FrAlGe (P4/nmm)

The starting structure is a guess, made by putting other elements into another crystal's structure, with its cell estimated from like compounds, by learned potentials and a fit to DFT's volumes.

VASP relaxed the cell in r2SCAN, with PBE PAW potentials (Al, Ge_d, Fr_sv), a 500 eV cutoff, Gaussian smearing of 0.1 eV. A copy was also relaxed with PBEsol (VASP) and the machine-learned potential PET-MAD-S 1.6.

Computing times, on virtual CPUs of a shared Intel Xeon server
Method | k-points | One run
r2SCAN (VASP) | 9×9×4 | 2.8 min on 2 CPUs
PBEsol (VASP) | 9×9×4 | 3.6 min on 1 CPU
TASK (VASP) | 9×9×4 | 6.3 min on 1 CPU
HSE06 (VASP) | 8×8×4 | 13 min on 16 CPUs
PET-MAD-S 1.6 | n/a | under 1 s on 1 CPU
One run is the wall time to compute the 6-atom cell from scratch, at fixed geometry with those k-points, plus any analysis of its bands, orbitals and charges, which differs between methods. HSE06 (VASP) takes its exact exchange from every second k-point along each axis.

The density of states is a broadened average over interpolated bands, and can be 20% or more from the value at the Fermi level itself.

Tetragonal, P4/nmm (No. 129, origin choice 1), with a = 4.342 Å, c = 10.077 Å
Al 2a (0, 0, 0)
Ge 2c (0, 1/2, 0.1478)
Fr 2c (1/2, 0, 0.3362)

At 0 K, PBEsol finds no imaginary vibration at the zone centre, though PET-MAD-S 1.6 finds almost no stiffness against one strain.

Formation energy (eV/atom): r2SCAN gives −0.203, PBEsol gives −0.166, PET-MAD-S 1.6 gives −0.245
Volume per atom (Å³): r2SCAN gives 31.66, PBEsol gives 30.44, PET-MAD-S 1.6 gives 35.78
Bulk modulus (GPa): PBEsol gives 13
Density of states at E_F (states/eV per atom): r2SCAN gives 0.10, PBEsol gives 0.13
Shear modulus (GPa): PBEsol gives 12
Debye temperature from elasticity (K): PBEsol gives 149
Highest phonon at Γ (cm⁻¹): PBEsol gives 303, PET-MAD-S 1.6 gives 312

It has no band gap in r2SCAN, and the states at the Fermi level are mainly Ge p. It has none in HSE06 either.